Relaxed structures: Pnma Ru2Si(010) on Fd-3m Gd2Sn2O7(110)

2 cells of Ru2Si(010) on 1 of Gd2Sn2O7(110), with [001] along [1-10]; the film is strained by −0.1% and −0.9% in the plane and +0.6% along its normal. The learned potential PET-MAD placed the film on the substrate, for up to three pairs of terminations. DFT then relaxed up to 6 Å on each side of the interface, with the rest of the substrate held and the rest of the film rigid, and the same atoms of each slab alone.

The interface (20 Gd, 70 O, 48 Ru, 24 Si and 20 Sn atoms), relaxed in r2SCAN+rVV10:
182
Lattice="7.375 0 0 0 10.4299 0 0 0 44.8" pbc="T T F"
O 1.717 2.606 7.065
O 5.655 2.608 7.065
Sn 7.374 3.713 7.323
Gd 3.686 3.908 7.372
O 1.496 5.179 7.487
O 5.879 5.178 7.488
O 3.687 5.889 8.721
O 0 7.39 9.025
O 3.686 10.334 9.011
Gd 1.851 1.314 9.093
Gd 5.525 1.315 9.091
O 3.686 2.787 9.139
Sn 1.758 6.423 9.057
Sn 5.617 6.423 9.057
O 7.374 0.163 9.179
O -0.001 2.985 9.167
O 2.146 7.835 10.475
O 5.227 7.836 10.475
O 1.62 5.188 10.648
O 5.757 5.188 10.648
Gd 0 9.181 10.794
Sn 3.687 9.184 10.75
Sn 0.001 3.899 10.936
Gd 3.689 3.805 11.041
O 1.586 2.621 11.21
O 5.789 2.622 11.212
O 2.111 10.4 11.21
O 5.262 10.401 11.211
O 0 0.397 12.73
Sn 1.844 1.304 12.73
Sn 5.531 1.304 12.73
O 3.688 2.21 12.73
O 0 4.818 12.73
O 3.688 5.215 12.73
Gd 1.844 6.519 12.73
Gd 5.531 6.519 12.73
O 0 7.822 12.73
O 3.688 8.22 12.73
O 2.125 0 14.293
O 5.25 0 14.293
O 1.563 2.608 14.293
O 5.812 2.608 14.293
Sn 0 3.911 14.574
Gd 3.688 3.911 14.574
Gd 0 9.126 14.574
Sn 3.688 9.126 14.574
O 1.563 5.215 14.855
O 5.812 5.215 14.855
O 2.125 7.822 14.855
O 5.25 7.822 14.855
O 0 0 16.418
Gd 1.844 1.304 16.418
Gd 5.531 1.304 16.418
O 3.688 2.608 16.418
O 0 3.005 16.418
O 3.688 5.612 16.418
Sn 1.844 6.519 16.418
Sn 5.531 6.519 16.418
O 0 7.425 16.418
O 3.688 10.033 16.418
O 1.563 5.215 17.98
O 5.812 5.215 17.98
O 2.125 7.822 17.98
O 5.25 7.822 17.98
Sn 0 3.911 18.261
Gd 3.688 3.911 18.261
Gd 0 9.126 18.261
Sn 3.688 9.126 18.261
O 2.125 0 18.542
O 5.25 0 18.542
O 1.563 2.608 18.542
O 5.812 2.608 18.542
O 3.69 5.27 20.036
O 0.001 0.389 20.066
Sn 1.825 1.278 20.085
Sn 5.552 1.278 20.092
O 3.689 2.193 20.07
O 7.371 4.822 20.124
Gd 1.855 6.575 20.103
Gd 5.53 6.569 20.086
O 0.003 7.838 20.123
O 3.686 8.242 20.161
O 1.542 2.598 21.617
O 5.834 2.596 21.64
O 2.115 10.404 21.622
O 5.255 10.401 21.615
Gd 3.689 3.802 21.732
Sn 0.003 3.895 21.959
Gd 0.005 9.172 22.058
Sn 3.687 9.172 22.076
O 1.615 5.185 22.232
O 5.765 5.183 22.242
O 2.123 7.844 22.343
O 5.277 7.865 22.323
O 3.665 2.732 23.571
O 7.369 0.147 23.702
Gd 1.889 1.264 23.716
Gd 5.475 1.27 23.76
O 0.049 3.037 23.84
Sn 1.767 6.452 23.789
Sn 5.619 6.501 23.761
O 3.689 10.238 23.827
O 0.021 7.411 23.865
O 3.696 5.991 24.038
Gd 3.717 4.027 25.318
O 1.546 5.087 25.321
O 5.872 5.277 25.336
O 5.383 2.515 25.717
Sn 7.24 3.778 25.695
O 2.203 2.233 25.849
Si 2.028 2.069 27.496
Ru 1.901 5.376 27.6
Si 1.855 7.678 27.653
Ru 2.049 10.091 27.749
Si 4.51 10.14 27.726
Ru 4.78 2.397 27.757
Ru 6.496 5.907 27.788
Ru 4.295 7.686 27.763
Ru 6.997 8.497 27.761
Ru 6.769 0.599 27.906
Si 4.251 4.99 27.968
Ru 7.359 3.206 28.147
Ru 2.859 3.401 29.499
Ru 3.545 0.829 29.745
Ru 0.764 6.954 29.71
Si 5.621 6.955 29.721
Si 0.691 9.519 29.726
Ru 0.999 1.442 29.765
Si 5.846 1.818 29.82
Ru 5.476 4.258 29.809
Si 0.716 4.643 29.756
Ru 2.953 8.641 29.842
Ru 5.561 9.392 29.753
Ru 3.351 6.069 29.861
Si 2.098 2.357 31.748
Ru 7.197 3.279 31.702
Ru 6.649 0.662 31.767
Ru 4.538 2.5 31.752
Si 4.329 4.942 31.8
Ru 1.855 5.082 31.78
Ru 6.612 5.895 31.76
Si 2.075 7.551 31.782
Ru 4.571 7.709 31.784
Ru 7.171 8.5 31.795
Si 4.353 10.168 31.763
Ru 1.868 10.306 31.78
Ru 3.511 0.83 33.788
Ru 0.9 1.594 33.766
Si 5.782 1.792 33.771
Ru 2.923 3.437 33.794
Ru 5.538 4.204 33.767
Si 0.65 4.394 33.778
Ru 3.511 6.045 33.788
Ru 0.9 6.809 33.766
Si 5.782 7.007 33.771
Ru 2.923 8.652 33.794
Ru 5.538 9.418 33.767
Si 0.65 9.609 33.778
Ru 6.649 0.666 35.731
Ru 7.161 3.272 35.731
Ru 6.649 5.881 35.731
Ru 7.161 8.487 35.731
Si 2.01 2.295 35.812
Ru 4.543 2.489 35.808
Si 4.427 4.904 35.814
Ru 1.898 5.098 35.808
Si 2.01 7.51 35.812
Ru 4.543 7.704 35.808
Si 4.427 10.119 35.814
Ru 1.898 10.312 35.808
Ru 3.467 0.801 37.704
Ru 2.967 3.409 37.699
Ru 3.467 6.016 37.704
Ru 2.967 8.623 37.699
Ru 0.745 1.665 37.796
Si 5.679 1.742 37.777
Ru 5.688 4.263 37.798
Si 0.755 4.361 37.777
Ru 0.745 6.88 37.796
Si 5.679 6.957 37.777
Ru 5.688 9.478 37.798
Si 0.755 9.576 37.777

The strained slab of Pnma Ru2Si(010) alone (48 Ru and 24 Si atoms), relaxed in r2SCAN+rVV10:
72
Lattice="7.375 0 0 0 10.4299 0 0 0 24" pbc="T T F"
Si 1.977 2.342 6.967
Ru 4.446 2.421 6.987
Ru 2.026 5.029 6.987
Si 4.497 4.95 6.968
Si 1.976 7.557 6.967
Ru 4.446 7.636 6.987
Ru 2.026 10.243 6.987
Si 4.497 10.165 6.968
Ru 6.7 0.705 7.075
Ru 7.149 3.312 7.076
Ru 6.7 5.92 7.075
Ru 7.149 8.527 7.076
Ru 3.496 0.797 9.032
Ru 0.897 1.608 8.976
Si 5.739 1.794 8.969
Ru 2.976 3.404 9.031
Ru 5.576 4.215 8.975
Si 0.734 4.402 8.97
Ru 3.497 6.012 9.032
Ru 0.897 6.823 8.976
Si 5.739 7.009 8.969
Ru 2.976 8.619 9.031
Ru 5.576 9.43 8.976
Si 0.733 9.617 8.969
Ru 6.643 0.668 10.988
Si 2.113 2.325 11.007
Ru 4.596 2.49 10.998
Ru 7.206 3.275 10.989
Si 4.362 4.932 11.007
Ru 1.876 5.095 10.999
Ru 6.643 5.883 10.988
Si 2.112 7.54 11.007
Ru 4.596 7.705 10.998
Ru 7.206 8.49 10.989
Si 4.362 10.147 11.007
Ru 1.875 10.31 10.999
Ru 3.53 0.825 13.016
Ru 0.919 1.589 12.994
Si 5.802 1.787 12.999
Ru 2.943 3.432 13.023
Ru 5.557 4.198 12.996
Si 0.67 4.389 13.006
Ru 3.53 6.04 13.016
Ru 0.919 6.803 12.994
Si 5.802 7.002 12.999
Ru 2.943 8.647 13.023
Ru 5.557 9.413 12.996
Si 0.67 9.604 13.006
Ru 6.669 0.66 14.96
Si 2.029 2.29 15.041
Ru 4.562 2.484 15.036
Ru 7.18 3.267 14.96
Si 4.447 4.899 15.043
Ru 1.917 5.092 15.037
Ru 6.669 5.875 14.96
Si 2.029 7.505 15.041
Ru 4.562 7.699 15.036
Ru 7.18 8.482 14.96
Si 4.447 10.114 15.043
Ru 1.917 10.307 15.037
Ru 3.487 0.796 16.933
Ru 2.986 3.403 16.928
Ru 3.487 6.011 16.933
Ru 2.986 8.618 16.928
Ru 0.764 1.66 17.024
Si 5.699 1.737 17.006
Ru 5.707 4.258 17.026
Si 0.775 4.356 17.006
Ru 0.764 6.875 17.024
Si 5.699 6.952 17.006
Ru 5.707 9.473 17.026
Si 0.775 9.571 17.006
